Relaxed structures: Cmcm HfTe5(010) on Im-3m Ta(111)

2 cells of HfTe5(010) on 6 of Ta(111), with [100] along [1-21]; the film is strained by +1.9% and +1.0% in the plane and −0.6% along its normal. The learned potential PET-MAD placed the film on the substrate, for up to three pairs of terminations. DFT then relaxed up to 6 Å on each side of the interface, with the rest of the substrate held and the rest of the film rigid, and the same atoms of each slab alone.

The strained slab of Cmcm HfTe5(010) alone (8 Hf and 40 Te atoms), relaxed in r2SCAN+rVV10:
48
Lattice="0 8.0687 0 -13.9754 0 0 0 0 25.6" pbc="T T F"
Te -3.375 0.688 6.525
Te -0.628 0.687 6.525
Te -3.375 4.722 6.525
Te -0.628 4.721 6.525
Te -8.988 2.701 7.895
Te -8.988 6.736 7.895
Hf -2.002 2.704 8.191
Hf -2.002 6.739 8.191
Te -11.573 0.686 8.57
Te -6.403 0.687 8.573
Te -11.574 4.721 8.571
Te -6.403 4.721 8.572
Te -13.393 2.704 9.707
Te -4.587 2.705 9.709
Te -13.393 6.74 9.708
Te -4.587 6.74 9.709
Hf -8.989 0.683 10.078
Hf -8.989 4.717 10.078
Te -1.999 0.687 10.372
Te -1.999 4.721 10.372
Te -10.366 2.704 11.738
Te -7.617 2.694 11.749
Te -10.366 6.738 11.738
Te -7.617 6.729 11.749
Te -3.376 2.712 13.854
Te -0.626 2.696 13.851
Te -3.376 6.746 13.854
Te -0.626 6.731 13.851
Te -9.02 0.679 15.19
Te -9.02 4.714 15.19
Hf -1.998 0.686 15.532
Hf -1.998 4.721 15.532
Te -11.577 2.689 15.849
Te -6.382 2.698 15.845
Te -11.577 6.723 15.849
Te -6.382 6.732 15.845
Te -13.352 0.677 17.008
Te -4.604 0.676 17.013
Te -13.352 4.711 17.008
Te -4.604 4.711 17.013
Hf -8.986 2.695 17.356
Hf -8.986 6.729 17.356
Te -2.026 2.708 17.707
Te -2.026 6.742 17.707
Te -10.363 0.675 19.035
Te -7.615 0.679 19.042
Te -10.363 4.71 19.035
Te -7.615 4.714 19.042
